Relaxed structures from a DFT study of these cases:
- a Si dangling bond (backed by three O) with added F near the interface of SiO2 on Si(110)
- a Si dangling bond (backed by three O) near the interface of SiO2 on Si(110)

They can include metastable forms and reference structures, such as a clean host or a free molecule. Learned potentials proposed many of the starting structures, and made any amorphous part.

A periodic cell (FH6O73Si152, charge -1), relaxed in r2SCAN:
232
Lattice="10.8886 0 0 0 11.5491 0 -0.1241 0.8352 31.0585" pbc="T T T"
Si 1.523 4.086 0.538
Si 1.51 0.315 0.599
Si 7.942 2.149 0.627
Si 7.978 6.079 0.634
Si 1.441 7.899 0.635
Si 2.867 6.04 0.665
Si 2.732 9.866 0.683
Si 6.633 0.207 0.837
Si 2.917 2.199 0.77
Si 6.692 4.128 0.84
Si 8.075 9.925 0.795
Si 6.699 8.028 0.855
Si 9.515 2.193 2.433
Si 0.039 4.111 2.44
Si 9.533 6.038 2.447
Si 0.028 0.292 2.487
Si 0.01 7.956 2.532
Si 9.552 9.904 2.609
Si 4.07 6.037 2.689
Si 3.996 9.878 2.678
Si 5.35 0.244 2.764
Si 4.06 2.204 2.791
Si 5.408 4.118 2.77
Si 5.388 7.988 2.77
Si 8.19 2.191 4.443
Si 8.196 6.039 4.449
Si 1.302 0.276 4.5
Si 1.295 4.123 4.475
Si 1.304 7.96 4.518
Si 8.189 9.894 4.545
Si 6.824 0.264 4.572
Si 2.643 2.202 4.617
Si 6.841 4.118 4.588
Si 2.661 6.04 4.552
Si 6.833 7.966 4.593
Si 2.645 9.892 4.569
Si 10.86 0.27 6.446
Si 9.503 2.191 6.411
Si 10.854 4.122 6.422
Si 9.5 6.047 6.421
Si 5.431 0.271 6.473
Si 4.064 2.199 6.489
Si 5.439 4.119 6.481
Si 4.063 6.039 6.454
Si 5.432 7.965 6.486
Si 10.861 7.964 6.46
Si 4.061 9.893 6.461
Si 9.511 9.892 6.481
Si 8.139 2.194 8.345
Si 1.347 0.269 8.368
Si 6.777 0.269 8.398
Si 2.706 2.197 8.402
Si 1.34 4.12 8.35
Si 6.78 4.12 8.404
Si 2.709 6.042 8.38
Si 8.136 6.048 8.353
Si 1.349 7.966 8.38
Si 6.773 7.969 8.418
Si 2.711 9.892 8.396
Si 8.137 9.892 8.393
Si 4.057 2.195 10.326
Si 9.505 2.192 10.267
Si -0.026 4.123 10.273
Si 5.42 4.121 10.324
Si 4.06 6.046 10.31
Si 9.503 6.05 10.272
Si -0.013 7.968 10.309
Si 5.422 7.971 10.349
Si 4.058 9.892 10.334
Si 9.51 9.889 10.304
Si -0.02 11.816 10.291
Si 5.418 11.817 10.319
Si 2.679 2.194 12.231
Si 8.142 2.191 12.191
Si 1.33 4.129 12.203
Si 6.788 4.123 12.236
Si 2.699 6.049 12.226
Si 8.148 6.051 12.201
Si 8.159 9.89 12.231
Si 1.329 11.81 12.226
Si 6.789 11.806 12.228
Si 1.335 7.972 12.253
Si 6.784 7.979 12.278
Si 2.7 9.894 12.265
Si 4.069 2.179 14.124
Si 9.52 2.19 14.092
Si -0.025 4.121 14.126
Si 4.08 6.065 14.134
Si 9.5 6.057 14.121
Si 5.418 11.817 14.142
Si 5.41 4.11 14.151
Si -0.017 7.972 14.193
Si 5.418 7.989 14.217
Si 4.036 9.898 14.219
Si 9.497 9.884 14.168
Si -0.025 11.811 14.152
Si 8.207 2.198 16.021
Si 1.458 4.103 15.959
Si 8.069 6.048 15.985
Si 2.716 6.063 16.032
Si 8.073 9.896 16.049
Si 6.786 11.85 16.049
Si 2.771 2.161 16.067
Si 6.779 4.091 16.059
Si 1.321 11.846 16.088
Si 1.298 7.964 16.165
Si 6.698 7.981 16.21
Si 2.67 9.897 16.173
Si 9.498 5.933 17.804
Si 9.626 2.324 17.924
Si 0.169 4.184 17.859
Si 9.417 9.949 17.947
Si 4.12 2.174 18.014
Si 5.449 4.108 18.02
Si 4.022 5.983 17.979
Si 10.678 7.95 18.017
Si -0.058 11.812 18.015
Si 5.472 11.799 17.999
Si 5.271 7.939 18.191
Si 3.999 9.982 18.157
O 8.578 2.762 19.122
O 8.573 5.514 19.11
H 3.212 2.175 19.2
O 0.992 4.32 19.292
O 3.071 5.935 19.314
O 8.539 10.084 19.338
O 0.869 11.593 19.347
O 6.461 11.725 19.31
O 6.363 4.128 19.397
O 3.147 10.312 19.532
O 6.027 7.68 19.64
Si 7.951 4.14 19.716
Si 1.889 5.314 20.222
Si 0.277 7.918 20.315
Si 1.772 10.67 20.338
Si 7.449 10.854 20.253
O 1.082 9.261 20.701
O 1.008 6.543 20.785
H 9.84 7.965 20.954
O 6.661 9.727 21.088
Si 6.072 8.22 21.173
O 8.308 4.13 21.26
O 8.129 11.888 21.287
O 2.494 4.491 21.452
O 1.925 11.502 21.681
O 4.614 8.308 21.858
O 6.998 7.235 22.083
O 4.952 3.969 22.334
O 3.114 2.082 22.36
Si 3.359 3.665 22.519
O 6.633 2.009 22.735
Si 8.725 4.613 22.732
Si 7.725 0.827 22.784
O 9.179 6.171 22.789
Si 2.081 0.965 22.939
O 0.702 1.738 23.336
O 9.955 3.734 23.259
Si 8.107 7.292 23.286
Si 6.087 3.394 23.353
Si 4.438 8.442 23.489
O 8.476 8.874 23.469
O 9.041 1.28 23.571
O 7.354 4.377 23.58
O 7.042 11.155 23.553
Si 10.229 2.295 23.959
O 2.95 4.043 24.048
O 4.105 6.918 24.007
O 3.39 9.476 23.996
O 5.928 8.853 24.051
O 1.027 9.26 24.121
Si 7.273 9.715 24.215
O 2.608 11.747 24.219
H 0.124 9.448 24.392
O 5.349 3.206 24.791
O 7.836 6.836 24.839
Si 2.103 10.283 24.882
Si 3.926 3.784 25.326
Si 3.642 6.685 25.54
O 10.153 2.535 25.57
O 2.038 6.832 25.702
F 0.805 11.039 25.67
O 7.633 9.973 25.772
O 10.293 7.127 25.91
O 9.056 4.862 26.132
O 4.104 5.213 26.058
Si 8.82 6.463 26.071
H 6.619 0.716 26.294
O 3.279 2.699 26.317
O 4.397 7.796 26.424
O 2.801 9.951 26.374
Si 9.479 3.424 26.737
Si 0.809 7.031 26.708
Si 6.746 10.893 26.787
O 5.309 10.233 26.976
Si 4.044 9.248 27.057
O 8.144 2.777 27.412
O 8.143 7.029 27.428
O 1.37 1.366 27.617
Si 2.655 2.314 27.739
O 0.805 5.797 27.745
O 1.005 8.31 27.664
O 10.482 3.571 28.007
O 7.465 10.901 28.244
O 9.856 12.048 28.358
O 2.192 3.676 28.506
O 9.679 9.438 28.493
O 3.74 1.511 28.644
Si 0.783 4.469 28.619
O 3.864 8.874 28.645
O 7.426 4.939 28.741
Si 0.538 12.133 28.739
Si 7.479 3.34 28.775
Si 7.441 6.54 28.784
Si 0.36 9.194 28.82
O 5.949 2.846 28.875
O 5.93 7.111 28.895
O 1.107 10.628 28.94
Si 8.927 10.82 28.871
Si 4.768 7.974 29.626
Si 4.815 2.066 29.702
O 8.322 2.884 30.102
O 8.321 6.984 30.093
O 0.656 1.331 30.189
O 0.534 4.825 30.186
O 0.477 8.51 30.291
O 3.785 6.965 30.443
O 8.852 10.886 30.488
O 5.525 0.892 30.561
H 3.56 10.704 30.609
O 4.031 3.046 30.729
O 5.516 8.976 30.658
H 5.607 5.025 30.772

A periodic cell (FH6O73Si152, charge -1), relaxed in r2SCAN:
232
Lattice="10.8886 0 0 0 11.5491 0 -0.1241 0.8352 31.0585" pbc="T T T"
Si 1.528 4.09 0.533
Si 1.516 0.316 0.607
Si 7.949 2.149 0.635
Si 7.981 6.081 0.634
Si 1.449 7.899 0.625
Si 2.872 6.039 0.673
Si 2.739 9.867 0.683
Si 6.637 0.208 0.841
Si 2.922 2.202 0.77
Si 6.698 4.128 0.842
Si 8.079 9.927 0.796
Si 6.702 8.029 0.851
Si 9.52 2.192 2.439
Si 0.042 4.11 2.436
Si 9.537 6.038 2.445
Si 0.032 0.291 2.492
Si 0.015 7.956 2.524
Si 9.555 9.902 2.609
Si 4.075 6.039 2.695
Si 4 9.879 2.679
Si 5.351 0.246 2.766
Si 4.063 2.207 2.792
Si 5.412 4.119 2.771
Si 5.392 7.99 2.769
Si 8.193 2.191 4.446
Si 8.2 6.039 4.449
Si 1.305 0.275 4.504
Si 1.297 4.123 4.473
Si 1.307 7.96 4.515
Si 8.193 9.893 4.546
Si 6.827 0.264 4.572
Si 2.646 2.202 4.618
Si 6.845 4.119 4.589
Si 2.663 6.04 4.555
Si 6.837 7.966 4.592
Si 2.647 9.891 4.57
Si -0.026 0.269 6.448
Si 9.505 2.191 6.414
Si 10.856 4.121 6.421
Si 9.503 6.046 6.421
Si 5.433 0.27 6.473
Si 4.066 2.198 6.49
Si 5.441 4.119 6.481
Si 4.065 6.038 6.456
Si -0.025 7.963 6.458
Si 5.434 7.964 6.486
Si 4.063 9.892 6.461
Si 9.513 9.891 6.482
Si 8.14 2.193 8.346
Si 1.342 4.119 8.349
Si 1.35 0.267 8.369
Si 6.778 0.268 8.398
Si 2.708 2.196 8.402
Si 6.782 4.118 8.404
Si 2.711 6.041 8.38
Si 8.138 6.047 8.352
Si 1.35 7.965 8.378
Si 6.775 7.967 8.417
Si 2.713 9.891 8.395
Si 8.138 9.891 8.393
Si 4.058 2.193 10.326
Si 9.507 2.19 10.267
Si -0.025 4.122 10.272
Si 5.421 4.119 10.325
Si 4.061 6.044 10.31
Si 9.504 6.048 10.271
Si -0.012 7.967 10.307
Si 5.423 7.969 10.348
Si 4.059 9.89 10.334
Si 9.511 9.887 10.304
Si -0.019 11.814 10.292
Si 5.419 11.816 10.319
Si 2.68 2.192 12.232
Si 8.143 2.189 12.191
Si 1.33 4.126 12.202
Si 6.789 4.12 12.237
Si 2.699 6.047 12.225
Si 8.149 6.049 12.2
Si 8.16 9.888 12.23
Si 1.33 11.808 12.227
Si 6.79 11.804 12.228
Si 1.335 7.97 12.251
Si 6.785 7.977 12.278
Si 2.7 9.892 12.264
Si 4.068 2.177 14.125
Si 9.519 2.187 14.093
Si -0.026 4.118 14.125
Si 4.081 6.061 14.132
Si 9.5 6.054 14.12
Si 5.417 11.815 14.141
Si 5.411 4.107 14.152
Si -0.018 7.97 14.189
Si 5.417 7.985 14.215
Si 4.037 9.896 14.217
Si 9.496 9.882 14.168
Si -0.025 11.809 14.154
Si 8.204 2.194 16.021
Si 1.458 4.1 15.957
Si 8.068 6.046 15.983
Si 2.717 6.059 16.03
Si 8.067 9.892 16.046
Si 2.772 2.159 16.069
Si 6.778 4.088 16.062
Si 1.322 11.844 16.09
Si 6.78 11.847 16.051
Si 1.301 7.962 16.157
Si 6.694 7.977 16.208
Si 2.671 9.896 16.17
Si 9.498 5.932 17.801
Si 9.624 2.321 17.923
Si 0.167 4.181 17.855
Si 9.408 9.948 17.943
Si 4.12 2.172 18.018
Si 5.451 4.106 18.026
Si 4.022 5.979 17.978
Si 10.679 7.953 18.003
Si -0.064 11.806 18.013
Si 5.467 11.793 18.004
Si 5.269 7.936 18.191
Si 3.992 9.975 18.158
O 8.577 2.762 19.12
O 8.573 5.516 19.106
H 3.209 2.174 19.201
O 0.987 4.318 19.291
O 3.065 5.935 19.311
O 8.537 10.079 19.337
O 6.457 11.715 19.313
O 6.367 4.129 19.404
O 0.849 11.568 19.352
O 3.127 10.29 19.528
O 6.026 7.677 19.639
Si 7.956 4.142 19.717
Si 1.885 5.311 20.218
Si 0.269 7.913 20.296
Si 1.76 10.655 20.343
Si 7.448 10.848 20.256
O 1.076 9.245 20.736
O 1.004 6.542 20.783
H 9.829 7.952 20.929
O 6.662 9.72 21.091
Si 6.065 8.215 21.174
O 8.329 4.133 21.257
O 8.128 11.887 21.284
O 2.49 4.491 21.449
O 1.919 11.496 21.679
O 4.602 8.314 21.849
O 6.968 7.221 22.094
O 3.116 2.078 22.346
O 4.95 3.973 22.326
Si 3.359 3.66 22.511
O 6.631 2.018 22.721
Si 8.735 4.621 22.731
Si 7.729 0.839 22.778
O 9.174 6.184 22.787
Si 2.086 0.962 22.935
O 0.713 1.74 23.343
Si 6.088 3.401 23.344
O 9.972 3.754 23.263
Si 8.09 7.295 23.287
O 8.432 8.877 23.447
Si 4.422 8.449 23.48
O 9.043 1.31 23.554
O 7.358 4.381 23.57
O 7.047 11.177 23.56
H 1.248 8.714 23.661
O 3.287 9.412 23.948
Si 10.239 2.307 23.958
O 2.945 4.035 24.039
O 4.128 6.914 23.999
O 5.884 8.911 24.058
Si 7.261 9.731 24.214
O 2.634 11.736 24.201
O 0.877 9.363 24.26
O 5.351 3.221 24.784
O 7.822 6.841 24.84
Si 2.067 10.321 24.921
Si 3.922 3.785 25.319
Si 3.645 6.691 25.528
O 10.161 2.544 25.569
O 2.036 6.876 25.654
F 0.867 11.138 25.736
O 7.618 9.974 25.773
O 10.292 7.092 25.902
O 9.023 4.855 26.122
O 4.078 5.216 26.054
Si 8.811 6.459 26.066
H 6.589 0.71 26.294
O 3.285 2.697 26.313
O 4.405 7.791 26.42
O 2.835 9.955 26.365
Si 9.485 3.433 26.735
Si 0.815 7.052 26.684
Si 6.744 10.894 26.796
O 5.322 10.215 27.028
Si 4.053 9.237 27.069
O 8.167 2.77 27.428
O 8.146 7.031 27.428
O 1.376 1.393 27.637
O 0.999 8.334 27.635
Si 2.669 2.327 27.743
O 0.873 5.822 27.728
O 10.501 3.614 27.99
O 7.478 10.926 28.245
O 9.868 12.062 28.365
O 2.216 3.692 28.507
O 9.684 9.451 28.5
O 3.756 1.519 28.64
Si 0.812 4.497 28.605
O 3.848 8.844 28.65
O 7.445 4.938 28.746
Si 0.548 12.143 28.746
Si 7.498 3.338 28.785
Si 7.449 6.539 28.786
Si 0.369 9.206 28.808
O 5.967 2.849 28.886
O 5.933 7.1 28.897
O 1.119 10.638 28.936
Si 8.937 10.835 28.874
Si 4.771 7.961 29.63
Si 4.827 2.069 29.705
O 8.339 2.885 30.114
O 8.325 6.989 30.095
O 0.66 1.333 30.201
O 0.553 4.849 30.173
O 0.499 8.508 30.273
O 3.799 6.95 30.458
O 8.857 10.899 30.492
O 5.531 0.892 30.565
H 3.568 10.709 30.61
O 4.038 3.046 30.733
O 5.519 8.973 30.652
H 5.615 5.02 30.772

A periodic cell (FH6O73Si152, charge -1), relaxed in r2SCAN:
232
Lattice="10.8886 0 0 0 11.5491 0 -0.1241 0.8352 31.0585" pbc="T T T"
Si 1.523 4.112 0.529
Si 1.528 0.338 0.609
Si 7.929 2.167 0.631
Si 7.959 6.098 0.627
Si 1.445 7.919 0.633
Si 2.865 6.058 0.678
Si 2.737 9.884 0.694
Si 6.625 0.22 0.835
Si 2.92 2.226 0.775
Si 6.68 4.145 0.845
Si 6.673 8.043 0.844
Si 8.058 9.931 0.793
Si 9.508 2.207 2.433
Si 0.03 4.126 2.429
Si 9.522 6.054 2.439
Si 0.02 0.305 2.48
Si 0.002 7.971 2.525
Si 9.54 9.917 2.606
Si 4.067 6.053 2.699
Si 3.996 9.895 2.689
Si 5.348 0.262 2.767
Si 4.062 2.225 2.796
Si 5.408 4.137 2.781
Si 5.382 8.003 2.771
Si 8.189 2.204 4.447
Si 1.294 0.289 4.498
Si 1.287 4.136 4.47
Si 8.196 6.054 4.45
Si 1.297 7.973 4.515
Si 8.187 9.908 4.549
Si 6.822 0.278 4.575
Si 2.637 2.216 4.617
Si 6.843 4.133 4.595
Si 2.653 6.053 4.556
Si 6.832 7.98 4.592
Si 2.638 9.905 4.574
Si 10.859 0.282 6.449
Si 9.501 2.202 6.416
Si 10.852 4.133 6.423
Si 9.499 6.059 6.424
Si 5.428 0.282 6.476
Si 4.059 2.21 6.491
Si 5.436 4.13 6.485
Si 4.059 6.05 6.457
Si 5.429 7.977 6.485
Si 10.86 7.976 6.463
Si 4.057 9.904 6.465
Si 9.509 9.904 6.485
Si 1.347 0.278 8.373
Si 6.775 0.278 8.402
Si 2.705 2.206 8.407
Si 8.138 2.203 8.35
Si 1.339 4.129 8.352
Si 6.779 4.129 8.409
Si 2.709 6.051 8.385
Si 8.136 6.057 8.356
Si 1.348 7.975 8.383
Si 6.772 7.978 8.417
Si 2.71 9.901 8.401
Si 8.136 9.902 8.398
Si 4.058 2.202 10.332
Si 9.505 2.199 10.272
Si -0.025 4.13 10.278
Si 5.421 4.127 10.332
Si 4.061 6.053 10.315
Si 9.503 6.057 10.277
Si -0.013 7.976 10.315
Si 5.423 7.978 10.349
Si 4.059 9.899 10.34
Si 9.511 9.897 10.31
Si -0.019 11.823 10.299
Si 5.419 11.824 10.325
Si 2.683 2.199 12.24
Si 8.145 2.195 12.199
Si 1.332 4.133 12.209
Si 6.789 4.127 12.245
Si 2.701 6.054 12.232
Si 8.15 6.055 12.209
Si 8.162 9.896 12.239
Si 1.332 11.816 12.237
Si 6.79 11.811 12.235
Si 1.337 7.977 12.26
Si 6.787 7.984 12.277
Si 2.702 9.9 12.273
Si 4.071 2.181 14.136
Si 9.524 2.191 14.1
Si -0.022 4.122 14.133
Si 4.084 6.067 14.14
Si 9.503 6.059 14.129
Si 5.415 4.112 14.164
Si -0.015 7.974 14.201
Si 5.42 7.993 14.213
Si 4.039 9.902 14.228
Si 9.502 9.889 14.177
Si -0.018 11.814 14.169
Si 5.422 11.82 14.152
Si 8.215 2.197 16.031
Si 1.46 4.102 15.967
Si 8.078 6.049 15.997
Si 2.719 6.062 16.037
Si 2.775 2.161 16.08
Si 6.787 4.092 16.073
Si 8.084 9.901 16.062
Si 1.325 11.844 16.113
Si 6.789 11.851 16.061
Si 1.3 7.964 16.174
Si 6.707 7.985 16.197
Si 2.674 9.894 16.185
Si 9.505 5.934 17.821
Si 9.636 2.321 17.936
Si 0.177 4.186 17.872
Si 4.126 2.176 18.027
Si 5.46 4.108 18.038
Si 4.031 5.982 17.979
Si 10.686 7.953 18.032
Si 9.418 9.949 17.972
Si 5.468 11.793 18.009
Si -0.049 11.81 18.051
Si 5.29 7.934 18.169
Si 4 9.973 18.172
O 8.574 2.754 19.121
O 8.585 5.508 19.128
H 3.217 2.177 19.212
O 1.006 4.326 19.302
O 3.079 5.949 19.316
O 6.448 11.706 19.326
O 6.372 4.132 19.418
O 8.529 10.071 19.357
O 0.871 11.597 19.394
O 3.144 10.3 19.549
O 6.105 7.655 19.584
Si 7.962 4.133 19.731
Si 1.906 5.321 20.229
Si 0.287 7.919 20.329
Si 7.43 10.832 20.271
Si 1.781 10.666 20.373
O 1.085 9.261 20.745
O 1.026 6.548 20.801
H 9.847 7.956 20.961
Si 6.103 8.161 21.126
O 6.634 9.692 21.089
O 8.343 4.104 21.269
O 8.095 11.866 21.309
O 2.524 4.5 21.453
O 1.966 11.485 21.727
O 4.611 8.177 21.758
O 6.998 7.178 22.065
O 3.116 2.095 22.382
O 4.975 3.974 22.353
Si 3.38 3.678 22.531
Si 8.776 4.583 22.74
Si 7.722 0.825 22.808
O 6.599 1.984 22.773
O 9.201 6.153 22.791
Si 2.117 0.959 22.979
O 10.031 3.731 23.254
Si 8.112 7.263 23.269
O 0.745 1.687 23.445
Si 6.106 3.394 23.377
Si 4.422 8.34 23.373
O 8.409 8.852 23.424
O 9.046 1.34 23.523
O 7.405 4.338 23.59
O 7.071 11.161 23.611
O 3.2 9.277 23.744
Si 10.25 2.287 23.988
O 4.14 6.857 23.993
O 5.821 8.923 23.956
O 2.964 4.068 24.055
Si 7.233 9.685 24.202
O 2.745 11.748 24.246
O 0.777 9.935 24.623
Si 2.301 10.229 24.745
O 5.368 3.267 24.823
O 7.818 6.831 24.823
Si 3.929 3.816 25.343
H 10.78 10.58 25.261
Si 3.641 6.71 25.531
O 10.157 2.577 25.583
O 2.038 6.932 25.639
O 7.494 9.802 25.784
F 10.053 11.162 25.806
O 10.283 7.131 25.904
O 9.027 4.881 26.134
O 4.058 5.246 26.096
Si 8.805 6.482 26.065
H 6.687 12.206 26.214
O 3.287 2.708 26.311
O 2.889 10.029 26.275
O 4.409 7.86 26.36
Si 9.47 3.452 26.744
Si 0.812 7.08 26.672
Si 6.769 10.86 26.779
Si 4.065 9.285 27.061
O 5.302 10.294 27.09
O 8.144 2.795 27.423
O 8.125 7.048 27.42
O 1.366 1.361 27.573
O 1.024 8.349 27.638
Si 2.649 2.318 27.726
O 0.88 5.824 27.689
O 10.477 3.632 28.008
O 7.498 10.915 28.224
O 2.187 3.677 28.492
O 9.7 9.461 28.502
O 9.856 12.112 28.457
O 3.726 1.516 28.641
Si 0.802 4.514 28.592
O 3.814 8.852 28.621
O 7.395 4.957 28.737
Si 0.549 12.163 28.741
Si 7.467 3.357 28.777
Si 7.419 6.558 28.773
Si 0.38 9.221 28.805
O 5.941 2.85 28.873
O 5.905 7.129 28.875
O 1.127 10.657 28.914
Si 8.946 10.842 28.871
Si 4.743 7.983 29.616
Si 4.803 2.074 29.698
O 8.311 2.916 30.108
O 8.294 7.003 30.085
O 0.735 1.374 30.175
O 0.564 4.889 30.158
O 0.515 8.529 30.272
O 3.774 6.974 30.447
O 8.836 10.868 30.493
O 5.511 0.903 30.564
O 5.491 8.993 30.641
H 3.562 10.721 30.618
O 4.022 3.061 30.722
H 5.589 5.037 30.781

A periodic cell (FH6O73Si152, charge -1), relaxed in r2SCAN:
232
Lattice="10.8886 0 0 0 11.5491 0 -0.1241 0.8352 31.0585" pbc="T T T"
Si 1.34 0.323 0.584
Si 7.887 2.096 0.62
Si 1.559 4.086 0.554
Si 7.86 5.993 0.64
Si 2.805 6.094 0.607
Si 1.404 7.986 0.568
Si 2.865 2.137 0.746
Si 2.673 9.933 0.706
Si 6.648 0.088 0.784
Si 6.584 4.042 0.861
Si 6.493 7.877 1.008
Si 7.93 9.676 0.981
Si 9.451 2.172 2.441
Si -0.004 4.085 2.422
Si 9.468 6.003 2.418
Si 10.85 0.275 2.532
Si 10.841 7.927 2.479
Si 5.378 0.191 2.75
Si 3.937 5.975 2.692
Si 3.948 9.884 2.693
Si 9.509 9.874 2.671
Si 4.022 2.115 2.771
Si 5.312 4.072 2.786
Si 5.206 7.907 2.88
Si 8.146 6.008 4.437
Si 1.244 0.248 4.532
Si 8.144 2.176 4.456
Si 1.23 4.065 4.478
Si 1.25 7.928 4.484
Si 6.799 0.238 4.591
Si 2.607 2.155 4.61
Si 6.777 4.093 4.587
Si 2.571 5.985 4.567
Si 6.776 7.932 4.607
Si 2.588 9.87 4.575
Si 8.143 9.859 4.59
Si 9.455 2.166 6.428
Si 10.812 4.084 6.434
Si 9.464 6.017 6.408
Si 10.828 7.935 6.448
Si 5.395 0.244 6.481
Si 10.812 0.245 6.474
Si 4.029 2.172 6.488
Si 5.4 4.096 6.492
Si 4.017 6.01 6.45
Si 5.393 7.934 6.505
Si 4.024 9.865 6.461
Si 9.475 9.858 6.512
Si 8.116 6.025 8.35
Si 1.323 0.248 8.381
Si 6.749 0.244 8.406
Si 2.683 2.175 8.408
Si 8.106 2.172 8.361
Si 1.316 4.097 8.355
Si 6.754 4.101 8.412
Si 2.685 6.019 8.388
Si 1.325 7.942 8.371
Si 6.748 7.942 8.43
Si 2.686 9.87 8.4
Si 8.109 9.867 8.419
Si 4.047 2.179 10.329
Si 9.493 2.176 10.271
Si -0.035 4.106 10.285
Si 5.409 4.105 10.339
Si 4.048 6.029 10.317
Si 9.494 6.033 10.264
Si -0.022 7.952 10.309
Si 4.047 9.874 10.335
Si 9.501 9.873 10.319
Si -0.03 11.8 10.309
Si 5.406 11.8 10.332
Si 5.41 7.952 10.362
Si 2.686 2.184 12.244
Si 8.145 2.181 12.198
Si 1.335 4.117 12.212
Si 6.79 4.112 12.248
Si 2.702 6.038 12.24
Si 8.15 6.04 12.194
Si 8.162 9.88 12.248
Si 1.335 11.801 12.238
Si 6.791 11.797 12.238
Si 1.339 7.962 12.252
Si 6.788 7.968 12.283
Si 2.704 9.884 12.27
Si 4.085 2.178 14.137
Si 9.539 2.186 14.09
Si -0.005 4.116 14.142
Si 4.096 6.058 14.146
Si 9.52 6.05 14.1
Si 5.431 4.106 14.176
Si -0.001 7.967 14.194
Si 5.434 7.983 14.223
Si 4.055 9.894 14.219
Si 9.515 9.881 14.178
Si -0.005 11.807 14.171
Si 5.434 11.815 14.159
Si 8.241 2.201 16.019
Si 1.483 4.106 15.985
Si 8.111 6.05 15.965
Si 2.799 2.164 16.085
Si 6.812 4.095 16.086
Si 2.75 6.064 16.057
Si 8.102 9.901 16.063
Si 1.353 11.846 16.107
Si 6.814 11.854 16.065
Si 1.329 7.964 16.162
Si 6.736 7.979 16.202
Si 2.703 9.893 16.175
Si 9.542 5.955 17.784
Si 9.665 2.337 17.919
Si 0.213 4.203 17.9
Si 4.154 2.176 18.033
Si 4.069 5.99 18.006
Si 10.721 7.975 18.018
Si 9.45 9.968 17.96
Si -0.019 11.827 18.037
Si 5.505 11.798 18.018
Si 5.488 4.11 18.063
Si 5.344 7.935 18.193
Si 4.044 9.968 18.152
O 8.535 5.545 19.026
O 8.556 2.764 19.063
H 3.244 2.173 19.217
O 1.041 4.35 19.336
O 3.121 5.962 19.346
O 6.475 11.713 19.345
O 8.578 10.105 19.355
O 0.901 11.616 19.384
O 6.388 4.135 19.458
O 3.168 10.285 19.519
O 6.169 7.698 19.615
Si 7.995 4.16 19.681
Si 1.939 5.351 20.26
Si 0.32 7.957 20.31
Si 1.823 10.686 20.345
Si 7.493 10.869 20.278
O 1.056 6.59 20.805
O 1.109 9.299 20.764
H 9.873 8.004 20.925
O 6.735 9.731 21.134
O 8.548 4.177 21.165
Si 6.174 8.212 21.154
O 8.17 11.909 21.303
O 2.554 4.566 21.515
O 4.663 8.286 21.747
O 2.07 11.524 21.682
O 7.018 7.243 22.152
O 3.246 2.153 22.323
O 5.057 4.059 22.305
Si 3.478 3.738 22.537
Si 8.918 4.708 22.635
O 6.711 2.078 22.724
O 9.306 6.287 22.704
Si 7.829 0.916 22.792
Si 2.195 1.057 22.881
O 10.165 3.865 23.17
O 0.829 1.802 23.284
Si 6.241 3.514 23.292
Si 8.184 7.296 23.322
O 7.51 4.491 23.41
Si 4.465 8.447 23.353
O 9.165 1.45 23.472
O 8.445 8.902 23.498
O 3.201 9.361 23.707
O 7.209 11.272 23.664
Si 10.37 2.432 23.911
O 4.168 6.971 23.962
O 5.829 9.079 23.966
O 3.122 4.059 24.095
Si 7.269 9.776 24.231
O 2.76 11.85 24.196
O 0.785 10.213 24.482
H 0.32 9.411 24.726
Si 2.381 10.355 24.7
O 5.592 3.435 24.774
O 8.001 6.797 24.853
Si 4.167 3.934 25.348
O 10.36 2.619 25.491
Si 3.694 6.814 25.508
O 2.088 7.012 25.634
O 7.551 9.862 25.818
O 8.943 4.59 25.995
O 4.207 5.388 26.055
Si 8.877 6.175 26.109
O 10.402 6.815 26.115
O 2.789 10.051 26.237
O 4.439 7.992 26.317
O 3.738 2.862 26.441
F 1.903 1.189 26.824
Si 0.955 7.034 26.803
O 5.189 10.516 26.785
H 7.098 12.149 26.838
Si 9.672 3.219 26.886
Si 4.054 9.404 27.005
Si 6.771 10.731 26.953
O 8.135 6.814 27.419
O 8.177 2.768 27.474
O 1.006 8.483 27.535
Si 2.799 2.231 27.567
O 10.505 1.917 27.775
O 10.388 4.324 27.899
O 1.448 5.956 27.909
O 2.003 3.399 28.344
O 9.583 9.253 28.406
O 7.134 10.139 28.429
O 0.618 10.988 28.54
O 3.682 1.38 28.629
Si 0.909 4.579 28.576
O 3.911 9.022 28.583
Si 0.29 9.4 28.642
Si 7.431 3.301 28.775
O 7.118 4.876 28.775
Si 7.336 6.46 28.758
O 5.872 7.178 28.826
Si 10.584 0.786 28.854
O 5.956 2.64 28.895
Si 8.567 10.26 29.142
O 9.063 11.788 29.063
Si 4.731 8.034 29.588
Si 4.768 1.926 29.694
O 8.318 2.981 30.124
O 8.182 6.897 30.099
O 0.603 8.828 30.132
O 0.675 4.811 30.164
O 0.285 1.307 30.302
O 3.685 7.037 30.349
H 3.456 10.741 30.596
O 5.449 12.302 30.585
O 3.961 2.932 30.684
O 5.43 8.948 30.728
O 8.58 9.912 30.71
H 5.473 4.961 30.815
